Relaxed structures from a DFT study of one Sr atom on free-standing monolayer h-BN with a 21.8° tilt boundary of pentagons and heptagons, with B-B bonds

They can include metastable forms and reference structures, such as a clean host or a free molecule. Learned potentials proposed many of the starting structures, and made any amorphous part.

A slab (B48N48Sr), relaxed in r2SCAN+rVV10:
97
Lattice="13.252 0 0 0 19.331 0 0 0 14" pbc="T T F"
N 3.392 9.642 4.698
N 10.02 9.641 4.678
B 4.255 8.535 4.832
B 10.883 8.535 4.814
B 4.255 10.749 4.822
B 10.883 10.748 4.81
N 5.628 8.928 4.874
N 12.256 8.927 4.866
B 8.625 9.642 4.943
N 5.628 10.356 4.868
N 12.256 10.356 4.864
B 1.999 9.642 4.963
N 10.391 12.036 5.042
N 3.764 7.248 5.074
N 10.391 7.248 5.051
B 0.021 7.96 5.11
B 6.646 7.96 5.105
N 1.43 8.282 5.125
N 8.056 8.282 5.105
N 1.43 11.004 5.117
N 8.056 11.003 5.1
B 0.021 11.324 5.102
B 6.646 11.324 5.095
N 3.764 12.038 5.055
B 2.338 7.121 5.226
B 8.965 7.122 5.202
B 2.339 12.165 5.21
B 8.965 12.162 5.192
B 11.366 6.241 5.338
N 6.151 6.586 5.311
N 12.779 6.586 5.311
N 6.151 12.7 5.295
N 12.779 12.699 5.299
B 4.739 13.047 5.333
B 11.366 13.044 5.325
B 4.739 6.24 5.353
N 1.87 5.788 5.52
N 8.495 5.79 5.494
N 1.87 13.499 5.501
N 8.495 13.496 5.48
B 7.084 13.773 5.541
B 0.457 5.513 5.571
B 7.084 5.514 5.556
B 0.457 13.773 5.554
B 9.449 4.725 5.736
N 4.258 4.926 5.689
N 10.884 4.929 5.667
N 4.258 14.361 5.667
N 10.884 14.357 5.652
B 2.822 14.567 5.745
B 9.45 14.56 5.722
B 2.822 4.72 5.766
N 6.615 15.113 5.837
N 13.24 15.11 5.85
B 5.21 3.864 5.926
B 11.834 3.865 5.916
N 6.615 4.173 5.854
N 13.24 4.176 5.867
B 5.21 15.422 5.908
B 11.834 15.421 5.901
B 7.552 3.121 6.137
N 2.346 3.413 6.133
N 8.97 3.419 6.093
N 2.346 15.873 6.114
N 8.97 15.867 6.079
B 0.915 16.17 6.15
B 7.552 16.164 6.124
N 4.748 2.524 6.236
N 11.367 2.529 6.213
B 0.915 3.116 6.167
N 4.749 16.762 6.222
N 11.367 16.756 6.201
B 5.668 1.384 6.397
B 12.282 1.39 6.405
N 7.072 1.769 6.431
B 3.324 2.394 6.424
B 9.944 2.395 6.38
B 3.324 16.89 6.41
B 9.944 16.889 6.369
N 0.427 17.504 6.445
N 7.072 17.515 6.422
B 5.668 17.9 6.389
B 12.282 17.895 6.397
N 0.426 1.781 6.458
N 5.128 19.307 6.523
N 11.734 19.308 6.54
B 1.417 0.775 6.737
B 1.417 18.508 6.73
B 8.067 0.805 6.755
N 9.462 1.153 6.822
N 9.462 18.13 6.816
B 8.067 18.478 6.752
B 3.692 19.307 6.758
B 10.297 19.307 6.763
N 2.852 1.145 6.888
N 2.851 18.138 6.879
Sr 2.365 19.295 9.322

A slab (B48N48Sr), relaxed in r2SCAN+rVV10:
97
Lattice="13.252 0 0 0 19.331 0 0 0 14" pbc="T T F"
N 3.41 9.665 4.806
N 10.037 9.665 4.786
B 4.272 8.558 4.934
B 10.9 8.559 4.916
B 4.272 10.773 4.932
B 10.9 10.772 4.915
N 5.645 8.951 4.977
N 12.273 8.951 4.968
B 8.642 9.665 5.045
N 5.645 10.38 4.976
N 12.273 10.38 4.968
N 10.408 7.269 5.141
B 2.015 9.665 5.064
N 10.408 12.062 5.14
N 3.781 7.269 5.167
B 0.038 7.982 5.202
B 6.663 7.981 5.2
N 1.447 8.304 5.219
N 8.073 8.303 5.201
N 1.447 11.028 5.217
N 8.073 11.028 5.2
B 0.038 11.349 5.2
B 6.663 11.35 5.198
N 3.781 12.062 5.163
B 2.356 7.142 5.316
B 8.982 7.142 5.29
B 2.356 12.189 5.312
B 8.982 12.189 5.288
B 4.755 6.258 5.439
B 11.383 6.261 5.416
N 6.168 6.605 5.398
N 12.796 6.605 5.393
N 6.168 12.726 5.395
N 12.796 12.727 5.391
B 4.755 13.074 5.435
B 11.383 13.071 5.414
B 0.475 5.532 5.649
B 7.1 5.53 5.637
N 1.886 5.808 5.602
N 8.513 5.806 5.571
N 1.886 13.523 5.598
N 8.513 13.525 5.568
B 0.475 13.8 5.645
B 7.1 13.801 5.634
N 10.901 4.943 5.733
N 10.901 14.388 5.73
B 2.839 4.739 5.847
B 9.466 4.74 5.804
N 4.275 4.943 5.766
N 4.275 14.388 5.761
B 2.839 14.592 5.841
B 9.466 14.591 5.802
N 0.005 4.189 5.94
N 6.633 4.19 5.931
N 0.005 15.143 5.936
N 6.633 15.142 5.928
B 5.226 3.877 6.003
B 11.852 3.885 5.979
B 11.852 15.447 5.976
B 5.226 15.454 5.999
B 7.566 3.136 6.218
N 2.36 3.436 6.213
N 8.988 3.432 6.162
N 2.36 15.896 6.207
N 8.988 15.9 6.16
B 7.566 16.195 6.215
N 4.766 2.541 6.306
N 11.384 2.542 6.27
B 0.94 3.139 6.258
B 0.94 16.193 6.252
N 4.766 16.791 6.302
N 11.384 16.789 6.268
B 5.677 1.4 6.491
B 12.307 1.429 6.48
N 7.088 1.787 6.524
B 3.338 2.404 6.493
B 9.959 2.412 6.458
B 3.338 16.928 6.487
B 9.958 16.919 6.457
N 7.088 17.544 6.522
B 5.677 17.931 6.489
B 12.306 17.903 6.478
N 5.139 0 6.634
N 0.445 1.797 6.589
N 0.445 17.535 6.584
N 11.763 0 6.719
B 3.696 0 6.874
B 10.302 0 6.904
B 8.077 0.829 6.865
N 9.48 1.178 6.935
N 2.869 18.161 6.945
N 9.48 18.152 6.934
B 8.077 18.502 6.864
B 1.456 0.814 6.96
N 2.869 1.171 6.951
B 1.456 18.518 6.953
Sr 12.97 -0.001 9.214

A slab (B48N48Sr), relaxed in r2SCAN+rVV10:
97
Lattice="13.252 0 0 0 19.331 0 0 0 14" pbc="T T F"
Sr 1.659 0.001 5.734
N 3.414 9.668 6.03
N 10.041 9.668 6.026
B 4.277 8.561 6.154
B 10.904 8.561 6.151
N 5.65 8.953 6.203
N 12.277 8.953 6.201
N 5.65 10.382 6.208
N 12.277 10.383 6.206
B 4.277 10.775 6.161
B 10.904 10.774 6.158
B 2.019 9.668 6.285
B 8.646 9.668 6.284
N 3.785 7.27 6.376
N 10.412 7.271 6.373
B 0.042 7.982 6.424
B 6.667 7.984 6.427
N 1.452 8.304 6.433
N 8.077 8.305 6.434
N 1.452 11.031 6.44
N 8.077 11.029 6.442
B 0.042 11.353 6.432
B 6.667 11.351 6.436
N 3.785 12.064 6.389
N 10.412 12.063 6.388
B 2.36 7.142 6.521
B 8.986 7.145 6.524
B 2.359 12.192 6.533
B 8.986 12.189 6.537
B 4.76 6.259 6.647
B 11.387 6.26 6.644
N 6.173 6.607 6.618
N 12.8 6.603 6.611
N 6.173 12.727 6.632
N 12.8 12.731 6.625
B 4.76 13.075 6.663
B 11.387 13.074 6.66
B 0.479 5.525 6.848
N 1.89 5.804 6.794
N 8.516 5.81 6.805
N 1.89 13.529 6.808
N 8.517 13.523 6.822
B 7.104 5.533 6.864
B 0.479 13.808 6.863
B 7.105 13.8 6.88
B 2.843 4.738 7.032
B 9.47 4.744 7.042
N 4.279 4.941 6.964
N 10.906 4.944 6.965
N 4.279 14.392 6.98
N 10.906 14.389 6.984
B 2.843 14.596 7.047
N 0.01 4.18 7.131
B 9.47 14.589 7.061
N 0.01 15.154 7.146
B 5.231 3.879 7.212
B 11.855 3.879 7.205
N 6.636 4.193 7.157
N 6.636 15.141 7.173
B 5.231 15.455 7.227
B 11.855 15.454 7.221
B 0.941 3.122 7.424
N 2.364 3.428 7.382
N 8.992 3.439 7.403
N 2.364 15.906 7.395
N 8.992 15.895 7.42
B 0.941 16.212 7.436
N 4.769 2.539 7.513
N 11.39 2.546 7.517
B 7.572 3.142 7.451
B 7.572 16.192 7.466
N 4.769 16.795 7.524
N 11.39 16.789 7.53
B 5.686 1.405 7.718
B 12.295 1.406 7.709
N 0.46 1.768 7.733
B 3.341 2.405 7.672
B 9.964 2.417 7.696
B 3.341 16.931 7.682
B 9.964 16.918 7.709
N 0.46 17.567 7.74
B 5.686 17.931 7.724
B 12.296 17.929 7.716
N 7.091 1.793 7.758
N 7.091 17.542 7.768
N 5.147 0.003 7.861
N 11.747 0.002 7.86
B 3.704 0.003 8.075
B 10.31 0.003 8.098
B 8.084 0.832 8.093
N 2.856 1.165 8.12
N 2.856 18.172 8.124
B 8.084 18.504 8.098
N 9.482 1.18 8.151
N 9.482 18.157 8.159
B 1.432 0.811 8.263
B 1.432 18.526 8.266
